Relaxed structures from a DFT study of Zr on Ru's site at the coherent twin boundary on (10-12) in Ru (P63/mmc)

They can include metastable forms and reference structures, such as a clean host or a free molecule. Learned potentials proposed many of the starting structures, and made any amorphous part.

A guest at one site (Ru263Zr), relaxed in r2SCAN:
264
Lattice="8.1128 -6.3332 0 8.1128 6.3332 0 0 0 34.8499" pbc="T T T"
Ru 8.113 5.875 0.442
Ru 2.696 -0.393 0.46
Ru 5.407 -0.388 0.462
Ru 8.113 -0.412 0.462
Ru 10.818 -0.388 0.462
Ru 13.53 -0.393 0.46
Ru 5.35 -4.153 0.986
Ru 10.876 -4.153 0.986
Zr 8.113 -4.143 0.985
Ru 5.41 2.192 0.976
Ru 8.113 2.18 0.977
Ru 10.816 2.192 0.976
Ru 4.05 -2.132 2.029
Ru 6.723 -2.085 2.049
Ru 9.503 -2.085 2.049
Ru 12.176 -2.132 2.029
Ru 6.764 4.186 2.018
Ru 9.462 4.186 2.018
Ru 1.387 0.42 2.594
Ru 14.838 0.42 2.594
Ru 4.053 0.457 2.565
Ru 6.77 0.477 2.565
Ru 9.455 0.477 2.565
Ru 12.173 0.457 2.565
Ru 5.421 -3.856 3.616
Ru 10.805 -3.856 3.616
Ru 5.404 2.473 3.625
Ru 8.113 2.475 3.621
Ru 10.822 2.473 3.625
Ru 8.113 -3.848 3.691
Ru 2.699 -1.276 4.129
Ru 5.402 -1.267 4.139
Ru 8.113 -1.274 4.108
Ru 10.823 -1.267 4.139
Ru 13.526 -1.276 4.129
Ru 8.113 5.067 4.117
Ru 1.354 0.724 5.21
Ru 4.052 0.724 5.201
Ru 6.759 0.723 5.197
Ru 9.466 0.723 5.197
Ru 12.173 0.724 5.201
Ru 14.872 0.724 5.21
Ru 4.057 -3.029 5.728
Ru 12.169 -3.029 5.728
Ru 6.759 3.299 5.732
Ru 9.466 3.299 5.732
Ru 6.749 -3.021 5.753
Ru 9.477 -3.021 5.753
Ru 2.705 -1.042 6.708
Ru 5.406 -1.029 6.699
Ru 8.113 -1.029 6.701
Ru 10.819 -1.029 6.699
Ru 13.52 -1.042 6.708
Ru 8.113 5.296 6.699
Ru 8.113 -4.633 7.346
Ru 2.704 1.693 7.346
Ru 5.408 1.7 7.341
Ru 8.113 1.685 7.329
Ru 10.817 1.7 7.341
Ru 13.521 1.693 7.346
Ru 1.35 -0.155 8.648
Ru 14.876 -0.155 8.648
Ru 4.056 -2.743 8.651
Ru 6.76 -2.743 8.655
Ru 9.465 -2.743 8.655
Ru 12.17 -2.743 8.651
Ru 4.06 -0.154 8.651
Ru 6.755 -0.154 8.65
Ru 9.471 -0.154 8.65
Ru 12.166 -0.154 8.651
Ru 6.761 3.589 8.653
Ru 9.464 3.589 8.653
Ru 8.113 -4.636 9.961
Ru 2.703 1.695 9.961
Ru 5.409 1.698 9.957
Ru 8.113 1.691 9.96
Ru 10.817 1.698 9.957
Ru 13.522 1.695 9.961
Ru 2.704 -1.035 10.596
Ru 5.408 -1.034 10.6
Ru 8.113 -1.031 10.596
Ru 10.817 -1.034 10.6
Ru 13.521 -1.035 10.596
Ru 8.113 5.301 10.598
Ru 4.056 -3.031 11.566
Ru 6.761 -3.031 11.567
Ru 9.465 -3.031 11.567
Ru 12.169 -3.031 11.566
Ru 6.761 3.302 11.564
Ru 9.464 3.302 11.564
Ru 1.352 0.721 12.097
Ru 4.056 0.721 12.097
Ru 6.761 0.721 12.097
Ru 9.465 0.721 12.097
Ru 12.169 0.721 12.097
Ru 14.873 0.721 12.097
Ru 2.704 -1.269 13.174
Ru 5.409 -1.269 13.175
Ru 8.113 -1.269 13.175
Ru 10.817 -1.269 13.175
Ru 13.521 -1.269 13.174
Ru 8.113 5.064 13.175
Ru 5.408 -3.859 13.669
Ru 8.113 -3.858 13.668
Ru 10.817 -3.859 13.669
Ru 5.409 2.475 13.668
Ru 8.113 2.475 13.668
Ru 10.817 2.475 13.668
Ru 1.352 0.456 14.725
Ru 4.056 0.456 14.725
Ru 6.761 0.456 14.725
Ru 9.465 0.456 14.725
Ru 12.169 0.456 14.725
Ru 14.873 0.456 14.725
Ru 4.056 -2.137 15.265
Ru 6.761 -2.137 15.266
Ru 9.465 -2.137 15.266
Ru 12.169 -2.137 15.265
Ru 6.761 4.196 15.265
Ru 9.465 4.196 15.265
Ru 5.408 -4.146 16.301
Ru 8.113 -4.146 16.302
Ru 10.817 -4.146 16.301
Ru 5.409 2.187 16.302
Ru 8.113 2.187 16.301
Ru 10.817 2.187 16.302
Ru 2.704 -0.397 16.82
Ru 5.409 -0.397 16.82
Ru 8.113 -0.397 16.82
Ru 10.817 -0.397 16.82
Ru 13.521 -0.397 16.82
Ru 8.113 5.936 16.82
Ru 4.056 -2.417 17.886
Ru 6.761 -2.417 17.886
Ru 9.465 -2.417 17.886
Ru 12.169 -2.417 17.886
Ru 6.761 3.916 17.886
Ru 9.465 3.916 17.886
Ru 6.761 -5.001 18.404
Ru 9.465 -5.001 18.404
Ru 4.056 1.332 18.404
Ru 6.761 1.332 18.404
Ru 9.465 1.332 18.404
Ru 12.169 1.332 18.404
Ru 2.704 -0.676 19.441
Ru 5.409 -0.677 19.441
Ru 8.113 -0.676 19.441
Ru 10.817 -0.677 19.441
Ru 13.521 -0.676 19.441
Ru 8.113 5.656 19.441
Ru 5.408 -3.27 19.981
Ru 8.113 -3.27 19.981
Ru 10.817 -3.27 19.981
Ru 5.409 3.063 19.981
Ru 8.113 3.063 19.981
Ru 10.817 3.063 19.981
Ru 1.352 1.045 21.037
Ru 4.057 1.045 21.038
Ru 6.76 1.045 21.037
Ru 9.465 1.045 21.037
Ru 12.169 1.045 21.038
Ru 14.874 1.045 21.037
Ru 4.056 -1.545 21.531
Ru 6.761 -1.545 21.531
Ru 9.465 -1.545 21.531
Ru 12.169 -1.545 21.531
Ru 6.761 4.788 21.532
Ru 9.465 4.788 21.532
Ru 5.409 -3.535 22.609
Ru 8.113 -3.535 22.609
Ru 10.817 -3.535 22.609
Ru 5.408 2.798 22.609
Ru 8.113 2.798 22.61
Ru 10.817 2.798 22.609
Ru 8.113 -6.116 23.14
Ru 2.704 0.217 23.139
Ru 5.409 0.217 23.141
Ru 8.113 0.217 23.139
Ru 10.817 0.217 23.141
Ru 13.521 0.217 23.139
Ru 4.056 -1.78 24.108
Ru 6.76 -1.78 24.108
Ru 9.465 -1.78 24.108
Ru 12.169 -1.78 24.108
Ru 6.76 4.553 24.108
Ru 9.465 4.553 24.108
Ru 6.76 -4.511 24.748
Ru 9.465 -4.511 24.748
Ru 4.056 1.822 24.748
Ru 6.761 1.822 24.747
Ru 9.465 1.822 24.747
Ru 12.169 1.822 24.748
Ru 5.409 -2.66 26.055
Ru 8.113 -2.658 26.055
Ru 10.817 -2.66 26.055
Ru 2.704 -0.07 26.059
Ru 5.409 -0.072 26.054
Ru 8.113 -0.067 26.061
Ru 10.816 -0.072 26.054
Ru 13.522 -0.07 26.059
Ru 5.41 3.673 26.055
Ru 8.113 3.673 26.056
Ru 10.816 3.673 26.055
Ru 8.113 6.262 26.054
Ru 6.761 -4.512 27.364
Ru 9.464 -4.512 27.364
Ru 4.058 1.822 27.364
Ru 6.762 1.821 27.363
Ru 9.464 1.821 27.363
Ru 12.168 1.822 27.364
Ru 4.055 -1.786 28.002
Ru 6.761 -1.784 28.005
Ru 9.465 -1.784 28.005
Ru 12.17 -1.786 28.002
Ru 6.761 4.548 28.004
Ru 9.464 4.548 28.004
Ru 8.113 -6.118 28.973
Ru 2.708 0.213 28.966
Ru 5.409 0.212 28.975
Ru 8.113 0.215 28.97
Ru 10.817 0.212 28.975
Ru 13.518 0.213 28.966
Ru 5.409 -3.533 29.5
Ru 8.113 -3.537 29.507
Ru 10.816 -3.533 29.5
Ru 5.409 2.792 29.506
Ru 8.113 2.802 29.511
Ru 10.817 2.792 29.506
Ru 4.055 -1.548 30.575
Ru 6.761 -1.547 30.583
Ru 9.465 -1.547 30.583
Ru 12.17 -1.548 30.575
Ru 6.761 4.785 30.583
Ru 9.465 4.785 30.583
Ru 1.349 1.04 31.058
Ru 4.059 1.038 31.078
Ru 6.758 1.043 31.074
Ru 9.467 1.043 31.074
Ru 12.166 1.038 31.078
Ru 14.877 1.04 31.058
Ru 5.405 -3.276 32.126
Ru 8.113 -3.277 32.15
Ru 10.821 -3.276 32.126
Ru 5.408 3.062 32.143
Ru 8.113 3.059 32.134
Ru 10.817 3.062 32.143
Ru 2.711 -0.694 32.669
Ru 5.403 -0.676 32.675
Ru 8.113 -0.682 32.679
Ru 10.822 -0.676 32.675
Ru 13.514 -0.694 32.669
Ru 8.113 5.664 32.687
Ru 6.728 -5.024 33.666
Ru 9.497 -5.024 33.666
Ru 4.057 1.327 33.71
Ru 6.764 1.325 33.716
Ru 9.461 1.325 33.716
Ru 12.169 1.327 33.71
Ru 4.059 -2.419 34.242
Ru 6.738 -2.38 34.204
Ru 9.488 -2.38 34.204
Ru 12.167 -2.419 34.242
Ru 6.757 3.901 34.228
Ru 9.468 3.901 34.228

A guest at one site (Ru263Zr), relaxed in r2SCAN:
264
Lattice="8.1128 -6.3332 0 8.1128 6.3332 0 0 0 34.8499" pbc="T T T"
Ru 2.703 -0.402 0.465
Ru 5.347 -0.394 0.455
Zr 8.113 -0.4 0.46
Ru 10.879 -0.394 0.455
Ru 13.522 -0.402 0.465
Ru 8.113 5.94 0.464
Ru 5.406 -4.156 0.979
Ru 10.82 -4.156 0.979
Ru 8.113 -4.136 0.979
Ru 5.419 2.18 0.982
Ru 10.807 2.18 0.982
Ru 8.113 2.252 0.998
Ru 4.058 -2.139 2.019
Ru 12.168 -2.139 2.019
Ru 6.754 4.21 2.036
Ru 9.471 4.21 2.036
Ru 6.736 -2.181 2.059
Ru 9.49 -2.181 2.059
Ru 1.346 0.461 2.566
Ru 4.055 0.459 2.572
Ru 6.724 0.482 2.615
Ru 9.501 0.482 2.615
Ru 12.171 0.459 2.572
Ru 14.879 0.461 2.566
Ru 5.404 -3.86 3.63
Ru 8.113 -3.853 3.625
Ru 10.822 -3.86 3.63
Ru 5.399 2.491 3.634
Ru 8.113 2.464 3.616
Ru 10.826 2.491 3.634
Ru 2.704 -1.267 4.115
Ru 5.405 -1.265 4.13
Ru 8.113 -1.26 4.106
Ru 10.82 -1.265 4.13
Ru 13.521 -1.267 4.115
Ru 8.113 5.066 4.121
Ru 1.355 0.718 5.204
Ru 4.055 0.726 5.202
Ru 6.762 0.722 5.221
Ru 9.464 0.722 5.221
Ru 12.171 0.726 5.202
Ru 14.871 0.718 5.204
Ru 4.055 -3.03 5.741
Ru 6.762 -3.031 5.732
Ru 9.464 -3.031 5.732
Ru 12.17 -3.03 5.741
Ru 6.758 3.303 5.73
Ru 9.468 3.303 5.73
Ru 2.705 -1.03 6.699
Ru 5.407 -1.04 6.706
Ru 8.113 -1.031 6.695
Ru 10.818 -1.04 6.706
Ru 13.521 -1.03 6.699
Ru 8.113 5.293 6.694
Ru 8.113 -4.632 7.342
Ru 2.703 1.698 7.34
Ru 5.406 1.702 7.346
Ru 8.113 1.698 7.338
Ru 10.82 1.702 7.346
Ru 13.523 1.698 7.34
Ru 1.349 -0.154 8.647
Ru 4.058 -0.155 8.649
Ru 6.761 -0.155 8.649
Ru 9.465 -0.155 8.649
Ru 12.168 -0.155 8.649
Ru 14.877 -0.154 8.647
Ru 4.058 -2.743 8.656
Ru 6.76 -2.744 8.651
Ru 9.466 -2.744 8.651
Ru 12.168 -2.743 8.656
Ru 6.76 3.591 8.656
Ru 9.466 3.591 8.656
Ru 8.113 -4.637 9.955
Ru 2.704 1.694 9.96
Ru 5.409 1.696 9.959
Ru 8.113 1.695 9.957
Ru 10.817 1.696 9.959
Ru 13.522 1.694 9.96
Ru 2.703 -1.033 10.595
Ru 5.409 -1.033 10.597
Ru 8.113 -1.034 10.597
Ru 10.817 -1.033 10.597
Ru 13.522 -1.033 10.595
Ru 8.113 5.299 10.597
Ru 4.056 -3.03 11.565
Ru 6.761 -3.031 11.565
Ru 9.465 -3.031 11.565
Ru 12.169 -3.03 11.565
Ru 6.761 3.302 11.565
Ru 9.465 3.302 11.565
Ru 1.352 0.722 12.096
Ru 4.056 0.721 12.096
Ru 6.761 0.721 12.097
Ru 9.465 0.721 12.097
Ru 12.169 0.721 12.096
Ru 14.874 0.722 12.096
Ru 2.704 -1.27 13.173
Ru 5.409 -1.269 13.173
Ru 8.113 -1.269 13.174
Ru 10.817 -1.269 13.173
Ru 13.521 -1.27 13.173
Ru 8.113 5.064 13.173
Ru 5.409 -3.859 13.668
Ru 8.113 -3.858 13.668
Ru 10.817 -3.859 13.668
Ru 5.408 2.474 13.668
Ru 8.113 2.474 13.668
Ru 10.817 2.474 13.668
Ru 1.352 0.455 14.724
Ru 4.056 0.456 14.724
Ru 6.761 0.456 14.724
Ru 9.465 0.456 14.724
Ru 12.169 0.456 14.724
Ru 14.873 0.455 14.724
Ru 4.056 -2.138 15.264
Ru 6.761 -2.138 15.265
Ru 9.465 -2.138 15.265
Ru 12.169 -2.138 15.264
Ru 6.761 4.196 15.264
Ru 9.465 4.196 15.264
Ru 5.409 -4.146 16.301
Ru 8.113 -4.146 16.301
Ru 10.817 -4.146 16.301
Ru 5.409 2.187 16.301
Ru 8.113 2.188 16.3
Ru 10.817 2.187 16.301
Ru 2.704 -0.397 16.82
Ru 5.408 -0.397 16.819
Ru 8.113 -0.398 16.82
Ru 10.817 -0.397 16.819
Ru 13.521 -0.397 16.82
Ru 8.113 5.936 16.819
Ru 4.057 -2.417 17.885
Ru 6.761 -2.418 17.885
Ru 9.465 -2.418 17.885
Ru 12.169 -2.417 17.885
Ru 6.761 3.916 17.885
Ru 9.465 3.916 17.885
Ru 6.761 -5.002 18.404
Ru 9.465 -5.002 18.404
Ru 4.056 1.331 18.404
Ru 6.761 1.331 18.404
Ru 9.465 1.331 18.404
Ru 12.169 1.331 18.404
Ru 2.704 -0.677 19.44
Ru 5.409 -0.677 19.441
Ru 8.113 -0.677 19.44
Ru 10.817 -0.677 19.441
Ru 13.521 -0.677 19.44
Ru 8.113 5.656 19.44
Ru 5.408 -3.271 19.98
Ru 8.113 -3.271 19.981
Ru 10.817 -3.271 19.98
Ru 5.408 3.062 19.98
Ru 8.113 3.062 19.98
Ru 10.817 3.062 19.98
Ru 1.352 1.044 21.037
Ru 4.056 1.044 21.037
Ru 6.761 1.044 21.037
Ru 9.465 1.044 21.037
Ru 12.169 1.044 21.037
Ru 14.874 1.044 21.037
Ru 4.056 -1.545 21.531
Ru 6.761 -1.545 21.531
Ru 9.465 -1.545 21.531
Ru 12.169 -1.545 21.531
Ru 6.761 4.788 21.531
Ru 9.465 4.788 21.531
Ru 5.409 -3.536 22.609
Ru 8.113 -3.536 22.608
Ru 10.817 -3.536 22.609
Ru 5.408 2.797 22.608
Ru 8.113 2.798 22.609
Ru 10.817 2.797 22.608
Ru 8.113 -6.118 23.141
Ru 2.705 0.215 23.14
Ru 5.409 0.216 23.14
Ru 8.113 0.216 23.139
Ru 10.817 0.216 23.14
Ru 13.521 0.215 23.14
Ru 4.057 -1.782 24.108
Ru 6.761 -1.781 24.108
Ru 9.465 -1.781 24.108
Ru 12.169 -1.782 24.108
Ru 6.761 4.552 24.108
Ru 9.465 4.552 24.108
Ru 6.759 -4.512 24.747
Ru 9.467 -4.512 24.747
Ru 4.056 1.822 24.746
Ru 6.76 1.822 24.747
Ru 9.465 1.822 24.747
Ru 12.169 1.822 24.746
Ru 8.113 6.261 26.048
Ru 5.409 -2.66 26.056
Ru 8.113 -2.663 26.054
Ru 10.817 -2.66 26.056
Ru 2.704 -0.07 26.058
Ru 5.409 -0.071 26.054
Ru 8.113 -0.072 26.055
Ru 10.817 -0.071 26.054
Ru 13.521 -0.07 26.058
Ru 5.409 3.674 26.056
Ru 8.113 3.674 26.056
Ru 10.817 3.674 26.056
Ru 6.76 -4.516 27.362
Ru 9.466 -4.516 27.362
Ru 4.056 1.822 27.365
Ru 6.761 1.821 27.363
Ru 9.465 1.821 27.363
Ru 12.169 1.822 27.365
Ru 4.057 -1.784 28.006
Ru 6.761 -1.781 27.999
Ru 9.464 -1.781 27.999
Ru 12.169 -1.784 28.006
Ru 6.763 4.554 28.003
Ru 9.463 4.554 28.003
Ru 8.113 -6.111 28.984
Ru 2.703 0.214 28.971
Ru 5.407 0.217 28.967
Ru 8.113 0.215 28.97
Ru 10.818 0.217 28.967
Ru 13.523 0.214 28.971
Ru 5.407 -3.538 29.506
Ru 8.113 -3.537 29.503
Ru 10.818 -3.538 29.506
Ru 5.407 2.8 29.499
Ru 8.113 2.798 29.507
Ru 10.818 2.8 29.499
Ru 6.748 -1.557 30.57
Ru 9.478 -1.557 30.57
Ru 4.056 -1.55 30.587
Ru 12.17 -1.55 30.587
Ru 6.759 4.789 30.58
Ru 9.467 4.789 30.58
Ru 1.352 1.044 31.081
Ru 4.059 1.037 31.076
Ru 6.757 1.039 31.068
Ru 9.469 1.039 31.068
Ru 12.166 1.037 31.076
Ru 14.874 1.044 31.081
Ru 5.4 -3.276 32.118
Ru 8.113 -3.263 32.147
Ru 10.825 -3.276 32.118
Ru 5.413 3.067 32.13
Ru 8.113 3.058 32.141
Ru 10.813 3.067 32.13
Ru 8.113 -0.685 32.611
Ru 2.707 -0.679 32.676
Ru 5.418 -0.683 32.688
Ru 10.808 -0.683 32.688
Ru 13.519 -0.679 32.676
Ru 8.113 5.651 32.68
Ru 6.77 -5.025 33.717
Ru 9.456 -5.025 33.717
Ru 4.058 1.326 33.719
Ru 12.168 1.326 33.719
Ru 6.726 1.362 33.688
Ru 9.5 1.362 33.688
Ru 6.728 -2.469 34.213
Ru 9.497 -2.469 34.213
Ru 4.051 -2.424 34.232
Ru 12.175 -2.424 34.232
Ru 6.764 3.922 34.245
Ru 9.462 3.922 34.245
